Relaxed structures from a DFT study of these cases:
- an O vacancy with added N near the interface of amorphous Al2O3 on bixbyite In2O3(001)
- an O vacancy near the interface of amorphous Al2O3 on bixbyite In2O3(001)

They can include metastable forms and reference structures, such as a clean host or a free molecule. Learned potentials proposed many of the starting structures, and made any amorphous part.

A periodic cell (Al44In48NO137, charge +2, net moment 1 μB), relaxed in r2SCAN:
230
Lattice="10.1571 0 0 0 10.1571 0 0 0 26.5713" pbc="T T T"
O 6.509 4.107 0.051
O 1.873 4.351 0.135
O 8.808 6.293 0.064
O 3.837 9.585 0.239
In 7.87 2.659 1.035
In 2.708 7.9 0.993
In 0.15 9.826 1.034
In 5.306 0.61 1.134
In 2.685 2.717 1.139
In 0.064 4.867 1.091
In 7.586 7.765 1.143
In 5.359 5.447 1.319
O 9.305 1.226 2.051
O 1.207 6.423 2.065
O 6.265 9.112 2.094
O 4.147 4.034 2.15
O 3.995 6.821 2.338
O 8.696 4.087 2.441
O 1.684 9.213 2.377
O 3.644 1.326 2.469
O 6.483 1.758 2.542
O 6.796 6.354 2.537
O 9.05 8.659 2.461
O 1.336 3.611 2.596
In 7.78 0.124 3.294
In 2.621 5.23 3.279
In 0.452 7.733 3.616
In 4.884 2.669 3.704
In 9.95 2.654 3.651
In 5.497 7.777 3.669
In 2.642 0.162 3.966
In 7.768 5.199 4.047
O 3.961 8.721 4.746
O 8.708 1.257 4.828
O 1.317 1.692 4.793
O 6.404 3.661 4.791
O 3.624 4.124 4.85
O 1.691 6.339 4.845
O 9.076 6.79 4.785
O 6.758 9.186 4.837
O 4.071 1.327 5.225
O 9.175 4.009 5.23
O 6.282 6.423 5.22
O 1.213 9.093 5.165
In 0.113 0.467 6.186
In 2.65 2.69 6.186
In 7.735 2.673 6.202
In 5.177 4.886 6.206
In 0.116 5.568 6.203
In 2.624 7.764 6.194
In 7.714 7.757 6.19
In 5.18 9.95 6.193
O 6.298 1.338 7.143
O 1.231 4.029 7.167
O 4.058 6.426 7.191
O 9.146 9.091 7.164
O 1.678 1.253 7.538
O 6.75 4.106 7.54
O 8.675 6.334 7.549
O 3.596 9.182 7.535
O 9.07 1.693 7.606
O 3.981 3.65 7.626
O 1.287 6.803 7.631
O 6.359 8.711 7.616
In 7.713 0.126 8.368
In 2.645 5.226 8.398
In 0.456 2.673 8.711
In 5.523 2.688 8.73
In 9.877 7.742 8.752
In 4.81 7.77 8.754
In 2.621 0.134 9.079
In 7.699 5.233 9.085
O 9.075 3.66 9.8
O 6.74 1.249 9.88
O 3.979 1.714 9.873
O 1.673 4.109 9.935
O 6.355 6.822 9.916
O 1.259 8.7 9.906
O 8.635 9.15 9.941
O 3.578 6.345 9.979
O 1.213 1.31 10.31
O 6.3 4.056 10.314
O 4.001 9.106 10.323
O 9.109 6.416 10.357
In 5.179 0.473 11.247
In 7.766 2.663 11.183
In 0.104 4.868 11.248
In 2.626 2.66 11.263
In 5.207 5.627 11.316
In 2.588 7.75 11.3
In 0.037 9.927 11.254
In 7.662 7.762 11.355
O 9.136 1.306 12.2
O 4.051 4.096 12.194
O 6.21 9.099 12.281
O 1.094 6.419 12.444
O 6.405 1.784 12.546
O 8.726 4.077 12.563
O 3.634 1.278 12.693
O 1.305 3.633 12.658
O 3.927 6.869 12.736
O 9.027 8.72 12.727
O 1.547 9.091 12.716
O 6.71 6.348 12.835
In 7.616 0.098 13.45
In 2.606 5.222 13.401
In 4.951 2.792 13.618
In 9.927 2.605 13.782
In 0.31 7.758 13.967
In 2.549 0.051 14.065
In 8.081 5.299 14.102
In 5.35 7.718 14.067
O 8.461 1.457 14.819
O 1.431 1.642 14.757
O 3.506 3.773 14.858
O 6.671 3.875 14.978
O 6.808 8.943 14.975
O 8.798 7.014 15.089
O 4.058 9.276 15.084
O 5.633 1.514 15.19
O 2.2 6.232 15.247
O 9.535 4.172 15.251
O 5.012 6.056 15.532
Al 7.171 2.248 15.615
Al 2.443 2.641 15.753
O 1.204 8.676 15.796
Al 4.746 0.358 16.121
Al 7.897 8.21 16.127
Al 3.41 5.189 16.223
Al 6.009 4.854 16.306
O 1.832 3.997 16.656
Al 0.182 4.619 16.723
Al 1.776 7.202 16.745
O 3.369 1.432 16.759
O 8.882 9.255 17.048
O 4.684 4.126 17.225
Al 0.382 9.519 17.199
O 7.449 5.029 17.342
O 0.303 6.285 17.327
O 7.243 2.309 17.372
O 5.711 0.003 17.513
O 6.843 7.606 17.459
O 3.102 6.305 17.632
O 0.826 0.895 17.783
Al 2.37 1.327 18.271
O 9.756 3.788 18.267
Al 7.991 3.571 18.397
O 1.293 8.313 18.411
Al 5.8 8.641 18.502
Al 6.719 1.047 18.556
Al 7.296 6.302 18.578
Al 4.226 3.456 18.761
O 4.108 8.372 18.846
O 2.51 2.969 18.933
Al 0.245 6.875 19.051
Al 3.94 6.566 19.2
Al 0.983 3.806 19.436
O 5.276 2.089 19.503
O 3.045 0.426 19.595
O 5.842 6.706 19.555
O 8.687 6.663 19.6
O 6.803 9.693 19.61
O 7.944 1.958 19.701
O 6.957 4.297 19.679
Al 2.548 8.855 19.818
O 4.178 4.794 19.87
O 1.083 5.505 19.857
O 2.885 7.188 20.565
Al 4.266 1.022 20.778
O 0.506 2.794 20.849
Al 6.644 2.808 20.775
Al 6.01 5.464 20.906
O 0.269 7.808 20.857
Al 9.107 2.061 21.113
N 0.961 8.99 21.157
Al 7.391 9.867 21.252
Al 8.703 6.779 21.486
Al 1.534 6.192 21.574
O 8.952 0.424 21.739
O 6.025 0.976 21.694
O 3.424 2.384 21.652
Al 3.921 4.286 21.661
O 3.816 9.467 21.722
O 5.642 3.818 21.818
O 7.59 8.262 21.933
O 7.984 3.013 22.008
O 7.398 5.69 21.953
O 4.621 5.985 21.951
O 2.245 4.547 22.073
Al 3.905 7.572 22.241
Al 1.692 2.776 22.277
O 10.031 5.811 22.259
O 1.449 0.997 22.718
Al 2.943 0.111 23.045
O 2.337 7.197 22.962
Al 0.058 9.993 22.954
Al 7.117 4.192 23.151
Al 5.831 1.145 23.52
Al 6.833 8.14 23.556
O 5.107 7.764 23.67
Al 10.074 4.896 23.762
O 0.813 3.308 23.852
O 0.046 8.482 23.898
O 4.161 0.962 23.991
O 6.902 9.924 23.989
O 6.282 2.697 24.122
O 8.479 4.57 24.33
O 6.139 5.238 24.29
O 9.479 0.921 24.503
O 7.931 7.232 24.533
Al 1.721 7.849 24.543
O 2.49 9.443 24.486
O 0.843 6.019 24.803
Al 4.857 6.373 24.863
O 3.961 4.629 25.006
Al 8.019 0.287 25.301
Al 0.317 2.233 25.25
Al 5.289 3.435 25.404
Al 2.385 5.295 25.405
Al 7.473 5.641 25.443
Al 9.469 7.686 25.408
Al 3.242 0.569 25.601
O 3.169 6.917 25.581
O 1.652 1.368 26.175
O 4.295 2.115 26.302
O 5.987 6.716 26.319
O 0.911 8.203 26.3
O 8.622 9.088 26.284
O 7.018 1.119 26.439
O 9.577 3.134 26.457

A periodic cell (Al44In48NO137, charge +3), relaxed in r2SCAN:
230
Lattice="10.1571 0 0 0 10.1571 0 0 0 26.5713" pbc="T T T"
O 6.494 4.127 0.058
O 1.8 4.306 0.067
O 8.807 6.327 0.058
O 3.814 9.6 0.248
In 2.694 7.917 1.003
In 7.831 2.689 1.087
In 0.046 4.892 1.118
In 0.144 9.853 1.06
In 5.27 0.615 1.177
In 2.669 2.742 1.157
In 7.583 7.778 1.169
In 5.354 5.472 1.325
O 9.286 1.252 2.054
O 4.131 4.054 2.142
O 1.213 6.442 2.051
O 6.257 9.124 2.104
O 3.99 6.839 2.335
O 1.677 9.229 2.384
O 3.622 1.348 2.48
O 8.682 4.113 2.466
O 6.79 6.366 2.545
O 9.048 8.678 2.469
O 6.461 1.768 2.57
O 1.32 3.644 2.591
In 7.77 0.138 3.313
In 2.621 5.25 3.291
In 0.447 7.745 3.627
In 4.868 2.689 3.722
In 9.945 2.674 3.667
In 5.491 7.787 3.684
In 2.634 0.173 3.983
In 7.756 5.214 4.071
O 3.953 8.731 4.748
O 8.706 1.27 4.833
O 1.312 1.708 4.792
O 6.396 3.673 4.801
O 1.683 6.353 4.842
O 9.072 6.801 4.787
O 6.752 9.194 4.844
O 3.617 4.137 4.852
O 4.064 1.337 5.231
O 9.169 4.019 5.241
O 6.275 6.434 5.228
O 1.208 9.104 5.169
In 0.109 0.475 6.191
In 2.645 2.697 6.194
In 7.73 2.68 6.21
In 5.174 4.894 6.217
In 0.113 5.574 6.209
In 2.62 7.772 6.2
In 7.712 7.765 6.198
In 5.175 9.959 6.201
O 6.295 1.343 7.145
O 1.228 4.033 7.169
O 4.051 6.431 7.19
O 9.146 9.094 7.164
O 1.677 1.255 7.536
O 6.746 4.111 7.544
O 8.672 6.337 7.549
O 3.595 9.185 7.535
O 9.068 1.695 7.608
O 3.979 3.654 7.628
O 1.285 6.805 7.63
O 6.356 8.716 7.618
In 7.713 0.127 8.366
In 2.641 5.228 8.398
In 0.458 2.671 8.71
In 5.521 2.689 8.731
In 9.875 7.741 8.751
In 4.811 7.769 8.751
In 2.621 0.132 9.076
In 7.703 5.23 9.085
O 9.078 3.657 9.796
O 6.74 1.243 9.879
O 3.982 1.706 9.87
O 1.678 4.105 9.937
O 6.355 6.816 9.911
O 1.261 8.696 9.899
O 8.632 9.146 9.937
O 3.582 6.337 9.977
O 1.215 1.307 10.307
O 6.306 4.048 10.316
O 4.003 9.1 10.32
O 9.111 6.411 10.358
In 5.186 0.462 11.237
In 7.772 2.653 11.173
In 0.108 4.857 11.242
In 0.037 9.922 11.239
In 2.633 2.652 11.255
In 5.21 5.618 11.306
In 2.592 7.74 11.287
In 7.66 7.754 11.344
O 9.138 1.293 12.195
O 4.062 4.082 12.191
O 6.206 9.085 12.285
O 1.099 6.403 12.437
O 6.42 1.769 12.544
O 8.739 4.057 12.557
O 3.65 1.27 12.687
O 1.316 3.615 12.661
O 3.93 6.859 12.732
O 9.022 8.714 12.717
O 1.547 9.079 12.699
O 6.713 6.334 12.832
In 7.618 0.087 13.443
In 2.617 5.204 13.38
In 4.971 2.78 13.608
In 9.938 2.574 13.768
In 0.301 7.748 13.928
In 2.572 0.028 14.033
In 8.088 5.276 14.084
In 5.363 7.703 14.051
O 8.481 1.422 14.827
O 1.441 1.601 14.756
O 3.53 3.749 14.857
O 6.694 3.858 14.986
O 6.812 8.929 14.979
O 8.808 6.988 15.073
O 4.066 9.258 15.083
O 5.652 1.505 15.191
O 9.527 4.124 15.247
O 2.229 6.179 15.236
O 5.033 6.038 15.543
Al 7.196 2.229 15.615
Al 2.464 2.61 15.726
O 1.214 8.633 15.763
Al 4.766 0.341 16.106
Al 7.913 8.182 16.105
Al 3.439 5.151 16.205
Al 6.033 4.836 16.307
O 1.843 3.94 16.657
Al 0.197 4.555 16.698
Al 1.794 7.154 16.695
O 3.385 1.415 16.756
O 8.905 9.196 17.055
Al 0.401 9.489 17.147
O 4.711 4.104 17.234
O 0.312 6.229 17.279
O 7.27 2.288 17.382
O 7.467 5.012 17.359
O 6.866 7.586 17.456
O 5.729 10.156 17.509
O 3.099 6.251 17.625
O 0.838 0.833 17.814
Al 2.381 1.316 18.253
O 9.768 3.773 18.28
Al 8.001 3.557 18.399
O 1.323 8.252 18.358
Al 5.839 8.639 18.469
Al 6.73 1.035 18.562
Al 7.311 6.293 18.578
Al 4.238 3.423 18.756
O 4.151 8.318 18.774
O 2.517 2.946 18.95
Al 0.247 6.814 18.96
Al 3.974 6.513 19.165
Al 0.993 3.793 19.437
O 5.281 2.063 19.514
O 3.077 0.383 19.556
O 5.855 6.664 19.556
O 8.71 6.679 19.607
O 6.814 9.674 19.615
O 7.954 1.913 19.732
O 6.968 4.256 19.694
Al 2.623 8.801 19.654
O 4.188 4.757 19.879
O 1.085 5.513 19.87
O 2.895 7.18 20.518
O 0.191 8.07 20.718
Al 4.262 0.992 20.78
Al 6.65 2.776 20.792
O 0.507 2.802 20.865
Al 5.99 5.422 20.897
N 1.016 8.952 21.019
Al 9.113 2.05 21.133
Al 7.404 9.875 21.259
Al 8.62 6.773 21.485
Al 1.633 6.129 21.574
O 6.032 0.968 21.707
O 3.402 2.351 21.657
Al 3.929 4.242 21.672
O 3.81 9.479 21.733
O 8.985 0.41 21.794
O 5.639 3.79 21.83
O 7.382 5.654 21.941
O 4.595 5.971 21.947
O 7.561 8.26 21.935
O 7.986 2.994 22.032
O 2.257 4.524 22.098
O 10.068 5.964 22.209
Al 3.93 7.592 22.235
Al 1.674 2.763 22.301
O 1.409 1.001 22.767
O 2.318 7.268 22.899
Al 2.927 0.121 23.056
Al 10.115 0.01 23.209
Al 7.11 4.181 23.172
Al 5.818 1.158 23.533
Al 6.827 8.171 23.579
Al 10.078 4.966 23.72
O 5.106 7.775 23.663
O 0.777 3.346 23.84
O 0.033 8.557 23.913
O 4.146 0.98 23.995
O 6.905 9.949 24.013
O 6.274 2.709 24.143
O 8.495 4.618 24.298
O 6.149 5.267 24.279
O 7.944 7.261 24.523
Al 1.713 7.865 24.541
O 2.482 9.458 24.499
O 9.426 1.017 24.592
O 0.876 6.058 24.749
Al 4.862 6.38 24.873
O 3.97 4.642 25.03
Al 0.309 2.344 25.317
Al 7.962 0.332 25.371
Al 5.275 3.424 25.443
Al 2.386 5.307 25.412
Al 7.476 5.67 25.439
Al 9.452 7.737 25.431
Al 3.222 0.593 25.618
O 3.164 6.932 25.562
O 1.621 1.395 26.181
O 4.262 2.123 26.312
O 5.993 6.737 26.314
O 0.897 8.22 26.297
O 8.602 9.128 26.304
O 6.953 1.164 26.475
O 9.507 3.2 26.485

A periodic cell (Al44In48NO137, charge +4, net moment 1 μB), relaxed in r2SCAN:
230
Lattice="10.1571 0 0 0 10.1571 0 0 0 26.5713" pbc="T T T"
O 8.805 6.324 0.043
O 6.472 4.116 0.069
O 3.817 9.543 0.264
In 2.678 7.89 1.019
In 0.16 9.868 1.048
In 7.781 2.683 1.141
In 0.01 4.87 1.117
In 5.245 0.568 1.225
In 2.654 2.704 1.18
In 7.595 7.759 1.193
In 5.354 5.457 1.337
O 1.228 6.396 1.997
O 9.271 1.246 2.051
O 4.103 4.034 2.117
O 6.264 9.1 2.121
O 3.989 6.815 2.341
O 1.669 9.204 2.389
O 3.608 1.322 2.499
O 1.302 3.646 2.547
O 8.667 4.106 2.496
O 9.061 8.67 2.466
O 6.441 1.741 2.603
O 6.788 6.347 2.552
In 7.778 0.117 3.327
In 2.621 5.234 3.292
In 0.445 7.731 3.618
In 4.855 2.674 3.737
In 9.937 2.667 3.669
In 5.489 7.769 3.696
In 2.623 0.152 3.998
In 7.75 5.206 4.091
O 3.948 8.717 4.744
O 8.705 1.261 4.834
O 1.309 1.707 4.778
O 6.386 3.663 4.804
O 3.61 4.125 4.844
O 1.674 6.347 4.816
O 9.071 6.792 4.781
O 6.749 9.181 4.848
O 4.055 1.323 5.238
O 9.168 4.006 5.249
O 6.273 6.424 5.235
O 1.2 9.092 5.168
In 0.104 0.468 6.188
In 2.64 2.685 6.194
In 7.727 2.671 6.212
In 5.171 4.883 6.22
In 0.11 5.564 6.205
In 2.615 7.761 6.194
In 7.712 7.758 6.198
In 5.173 9.948 6.2
O 6.291 1.335 7.142
O 1.228 4.024 7.163
O 4.045 6.421 7.179
O 9.142 9.087 7.154
O 1.672 1.246 7.523
O 6.745 4.103 7.542
O 8.671 6.327 7.542
O 3.594 9.175 7.522
O 9.065 1.688 7.607
O 3.977 3.644 7.622
O 1.283 6.79 7.614
O 6.355 8.708 7.615
In 7.708 0.121 8.356
In 2.639 5.217 8.388
In 0.457 2.666 8.7
In 5.522 2.682 8.725
In 9.873 7.732 8.734
In 4.81 7.758 8.736
In 2.621 0.125 9.057
In 7.704 5.223 9.077
O 9.081 3.654 9.79
O 6.743 1.239 9.876
O 3.981 1.7 9.861
O 1.681 4.098 9.934
O 6.35 6.802 9.899
O 1.259 8.693 9.857
O 8.627 9.139 9.918
O 3.585 6.322 9.965
O 1.22 1.31 10.29
O 6.308 4.039 10.311
O 4.003 9.091 10.3
O 9.112 6.407 10.356
In 5.183 0.456 11.215
In 2.64 2.645 11.246
In 7.774 2.654 11.163
In 0.11 4.844 11.228
In 2.591 7.731 11.247
In 0.03 9.934 11.193
In 5.21 5.603 11.295
In 7.647 7.753 11.316
O 9.144 1.298 12.185
O 4.074 4.068 12.195
O 6.199 9.082 12.261
O 1.111 6.381 12.417
O 6.42 1.771 12.539
O 8.751 4.049 12.56
O 1.536 9.083 12.611
O 3.66 1.26 12.687
O 1.329 3.6 12.664
O 3.921 6.851 12.719
O 8.991 8.734 12.678
O 6.713 6.322 12.831
In 7.616 0.12 13.405
In 2.628 5.19 13.373
In 4.98 2.761 13.614
In 9.953 2.573 13.768
In 0.265 7.741 13.816
In 5.366 7.7 14.004
In 2.562 10.144 13.978
In 8.102 5.261 14.082
O 8.491 1.439 14.82
O 1.456 1.561 14.768
O 3.551 3.734 14.859
O 6.761 8.982 14.935
O 8.799 6.998 15.04
O 6.755 3.852 15.06
O 4.042 9.237 15.07
O 5.679 1.506 15.222
O 9.593 4.145 15.254
O 2.288 6.124 15.255
O 1.233 8.596 15.544
O 5.073 6.062 15.582
Al 7.222 2.204 15.671
Al 2.485 2.59 15.712
Al 7.929 8.259 15.99
Al 4.798 0.295 16.067
Al 3.485 5.129 16.225
Al 6.084 4.872 16.331
Al 1.822 7.153 16.625
O 1.893 3.895 16.701
Al 0.256 4.535 16.721
O 3.441 1.427 16.772
O 8.945 9.334 16.824
Al 0.449 9.53 16.872
O 4.772 4.067 17.207
O 0.391 6.201 17.346
O 7.55 5.04 17.379
O 6.991 7.691 17.408
O 7.296 2.194 17.477
O 5.637 10.051 17.534
O 0.84 0.857 17.653
O 3.143 6.221 17.678
O 1.424 8.359 18.026
Al 2.381 1.243 18.202
Al 7.992 3.583 18.343
O 9.763 3.697 18.281
Al 7.6 6.447 18.457
Al 5.792 8.514 18.475
Al 6.646 0.926 18.619
Al 4.234 3.243 18.621
O 2.51 2.821 18.973
O 4.14 8.127 19.019
Al 0.55 6.747 19.06
Al 4.126 6.334 19.208
O 6.032 6.469 19.288
Al 0.974 3.642 19.441
Al 2.53 8.736 19.405
O 3.045 0.26 19.488
O 5.22 1.93 19.503
O 8.923 6.73 19.647
O 9.489 9.422 19.615
O 6.985 3.995 19.722
O 6.614 9.544 19.672
N 0.202 0.007 19.783
O 4.245 4.549 19.789
O 1.238 5.3 19.893
O 7.833 1.517 20.009
O 1.589 7.604 20.389
Al 4.236 0.83 20.748
Al 5.987 5.32 20.705
Al 6.57 2.645 20.878
O 0.437 2.77 20.925
O 4.369 6.445 21.135
Al 7.474 9.946 21.169
Al 9.06 2.011 21.28
Al 3.813 3.928 21.455
Al 8.56 6.731 21.481
O 3.314 2.185 21.608
Al 1.594 6.146 21.587
O 5.95 0.965 21.756
O 5.521 3.865 21.823
O 3.767 9.463 21.766
O 7.267 5.658 21.855
O 7.637 8.294 21.902
O 8.954 0.426 22.052
O 7.892 2.995 22.083
O 2.316 4.476 22.127
O 10.033 5.977 22.2
Al 1.598 2.723 22.345
Al 3.998 7.711 22.296
O 1.353 0.944 22.798
O 2.428 7.181 22.886
Al 2.899 0.143 23.078
Al 7.032 4.198 23.185
Al 10.062 0.067 23.427
Al 6.879 8.193 23.549
Al 5.786 1.143 23.577
O 5.165 7.69 23.627
Al 10.043 4.963 23.72
O 0.71 3.323 23.834
O 0.068 8.554 23.926
O 4.103 0.997 24.026
O 6.2 2.726 24.149
O 6.875 9.944 24.075
O 6.119 5.323 24.24
O 8.449 4.638 24.267
O 7.972 7.263 24.497
Al 1.73 7.815 24.533
O 2.522 9.401 24.494
O 0.901 6.027 24.717
O 9.424 1.06 24.774
Al 4.86 6.37 24.948
O 4.01 4.633 25.204
Al 7.923 0.346 25.446
Al 2.376 5.244 25.428
Al 7.461 5.689 25.423
Al 9.452 7.746 25.45
Al 0.358 2.452 25.458
Al 5.249 3.346 25.53
O 3.148 6.892 25.578
Al 3.207 0.54 25.655
O 1.587 1.308 26.253
O 6.013 6.739 26.328
O 0.897 8.201 26.294
O 8.583 9.119 26.323
O 4.223 2.062 26.352
O 1.646 4.054 26.427
O 6.877 1.182 26.503
O 9.39 3.244 26.514

A periodic cell (Al44In48NO137, charge +4, net moment 1 μB), relaxed in r2SCAN:
230
Lattice="10.1571 0 0 0 10.1571 0 0 0 26.5713" pbc="T T T"
O 6.463 4.136 0.079
O 8.803 6.356 0.054
O 3.813 9.581 0.265
In 2.683 7.915 1.012
In 7.777 2.707 1.144
In 0.009 4.897 1.119
In 0.161 9.897 1.051
In 5.247 0.597 1.22
In 2.654 2.732 1.18
In 7.587 7.79 1.19
In 5.351 5.49 1.336
O 1.23 6.42 1.996
O 9.269 1.27 2.055
O 4.101 4.063 2.116
O 6.258 9.125 2.123
O 3.987 6.843 2.345
O 1.67 9.224 2.385
O 3.608 1.348 2.497
O 1.301 3.67 2.547
O 8.667 4.128 2.498
O 9.06 8.692 2.464
O 6.44 1.763 2.604
O 6.788 6.373 2.554
In 7.775 0.136 3.327
In 2.623 5.256 3.292
In 0.444 7.748 3.614
In 4.853 2.694 3.736
In 9.938 2.685 3.669
In 5.49 7.788 3.699
In 2.627 0.167 3.995
In 7.748 5.222 4.091
O 3.949 8.732 4.749
O 8.707 1.274 4.835
O 1.31 1.72 4.777
O 6.386 3.677 4.805
O 3.608 4.139 4.845
O 1.672 6.361 4.817
O 9.072 6.806 4.781
O 6.753 9.195 4.851
O 4.057 1.335 5.238
O 9.166 4.019 5.249
O 6.272 6.437 5.237
O 1.203 9.105 5.165
In 0.105 0.475 6.186
In 2.641 2.693 6.194
In 7.728 2.679 6.21
In 5.172 4.892 6.221
In 0.111 5.574 6.204
In 2.615 7.771 6.194
In 7.714 7.767 6.2
In 5.173 9.958 6.203
O 6.296 1.34 7.141
O 1.227 4.03 7.163
O 4.044 6.427 7.18
O 9.149 9.09 7.159
O 1.676 1.248 7.526
O 6.745 4.107 7.541
O 8.672 6.332 7.543
O 3.595 9.178 7.528
O 9.067 1.69 7.605
O 3.979 3.65 7.622
O 1.285 6.798 7.617
O 6.356 8.713 7.617
In 7.715 0.12 8.356
In 2.639 5.22 8.387
In 0.46 2.662 8.699
In 5.522 2.681 8.721
In 9.874 7.731 8.74
In 4.813 7.758 8.739
In 2.621 0.12 9.063
In 7.707 5.22 9.076
O 9.083 3.646 9.786
O 6.744 1.231 9.87
O 3.987 1.689 9.854
O 1.684 4.092 9.931
O 6.355 6.802 9.899
O 1.262 8.681 9.885
O 8.63 9.133 9.927
O 3.587 6.319 9.967
O 1.219 1.294 10.296
O 6.313 4.032 10.309
O 4.003 9.084 10.311
O 9.114 6.398 10.354
In 5.197 0.443 11.213
In 2.643 2.634 11.234
In 7.78 2.637 11.156
In 0.11 4.836 11.226
In 0.036 9.91 11.214
In 5.215 5.599 11.288
In 2.596 7.72 11.264
In 7.657 7.74 11.325
O 9.141 1.272 12.183
O 4.078 4.057 12.181
O 6.204 9.065 12.278
O 1.107 6.375 12.419
O 6.436 1.75 12.534
O 8.753 4.028 12.547
O 3.673 1.257 12.667
O 1.327 3.58 12.654
O 3.93 6.837 12.719
O 9.012 8.705 12.699
O 1.545 9.055 12.676
O 6.715 6.309 12.823
In 2.628 5.167 13.343
In 7.615 0.076 13.43
In 4.997 2.759 13.595
In 9.952 2.53 13.749
In 0.289 7.725 13.87
In 2.607 0.001 13.978
In 5.369 7.678 14.023
In 8.091 5.241 14.062
O 8.495 1.386 14.829
O 1.458 1.542 14.75
O 3.559 3.704 14.855
O 6.722 3.843 15.016
O 8.815 6.957 15.04
O 6.798 8.91 14.97
O 4.071 9.236 15.071
O 5.68 1.491 15.188
O 9.516 4.054 15.24
O 2.269 6.093 15.204
Al 7.226 2.209 15.628
O 5.06 6.019 15.567
Al 2.494 2.555 15.701
O 1.229 8.552 15.734
Al 4.8 0.311 16.081
Al 7.926 8.158 16.055
Al 3.482 5.097 16.181
Al 6.07 4.826 16.33
Al 1.798 7.062 16.61
O 1.852 3.852 16.659
Al 0.208 4.447 16.675
O 3.417 1.384 16.763
O 8.915 9.184 16.992
Al 0.408 9.444 17.064
O 4.741 4.081 17.247
O 0.31 6.143 17.196
O 7.291 2.272 17.41
O 7.499 5.014 17.404
O 6.927 7.579 17.45
O 5.759 10.152 17.498
O 3.067 6.181 17.613
O 0.878 0.742 17.801
Al 2.4 1.283 18.238
O 9.775 3.744 18.303
O 1.288 8.172 18.347
Al 8 3.549 18.42
Al 5.891 8.633 18.425
Al 6.716 1.031 18.588
Al 7.367 6.322 18.593
O 4.205 8.234 18.607
Al 4.236 3.387 18.749
Al 0.267 6.684 18.848
O 2.516 2.895 18.972
Al 3.993 6.455 19.126
Al 2.717 8.718 19.398
O 3.064 0.293 19.543
O 5.254 2.03 19.526
Al 1.002 3.759 19.457
O 5.881 6.637 19.54
O 8.796 6.776 19.639
O 6.77 9.66 19.643
O 6.966 4.213 19.721
O 7.931 1.857 19.803
O 4.171 4.736 19.863
O 1.097 5.498 19.865
N 10.045 9.795 20.229
O 2.856 7.259 20.443
O 0.607 8.995 20.682
Al 4.235 0.96 20.802
Al 6.62 2.753 20.834
O 0.483 2.803 20.889
Al 5.967 5.4 20.884
Al 9.089 2.072 21.193
Al 7.383 9.905 21.281
Al 8.56 6.76 21.513
Al 1.65 6.18 21.57
O 6.018 0.99 21.735
O 3.361 2.338 21.653
Al 3.896 4.247 21.665
O 5.596 3.796 21.839
O 3.844 9.506 21.781
O 7.348 5.641 21.928
O 4.556 6.009 21.884
O 7.582 8.281 21.946
O 8.931 0.467 21.964
O 7.953 3.017 22.065
O 2.228 4.543 22.09
O 10.069 6.076 22.18
Al 1.652 2.752 22.315
Al 3.945 7.639 22.255
O 1.373 0.95 22.745
O 2.325 7.306 22.881
Al 2.918 0.121 23.087
Al 7.081 4.192 23.204
Al 10.073 0.124 23.419
Al 5.794 1.177 23.567
Al 6.827 8.21 23.608
Al 10.078 4.998 23.686
O 5.109 7.787 23.677
O 0.748 3.349 23.819
O 0.028 8.614 23.926
O 4.117 1.008 24.022
O 6.905 9.985 24.047
O 6.245 2.734 24.169
O 8.496 4.664 24.274
O 6.147 5.317 24.268
O 7.956 7.29 24.517
Al 1.706 7.861 24.55
O 2.479 9.457 24.527
O 9.421 1.122 24.738
O 0.897 6.062 24.713
Al 4.86 6.391 24.908
O 3.985 4.644 25.104
Al 7.935 0.394 25.436
Al 2.37 5.27 25.414
Al 7.477 5.706 25.433
Al 0.373 2.509 25.454
Al 5.252 3.391 25.507
Al 9.435 7.785 25.453
O 3.145 6.908 25.58
Al 3.204 0.584 25.658
O 1.581 1.347 26.259
O 4.222 2.105 26.34
O 6.001 6.76 26.322
O 0.884 8.223 26.292
O 8.583 9.165 26.321
O 1.645 4.081 26.42
O 6.882 1.202 26.505
O 9.39 3.269 26.519
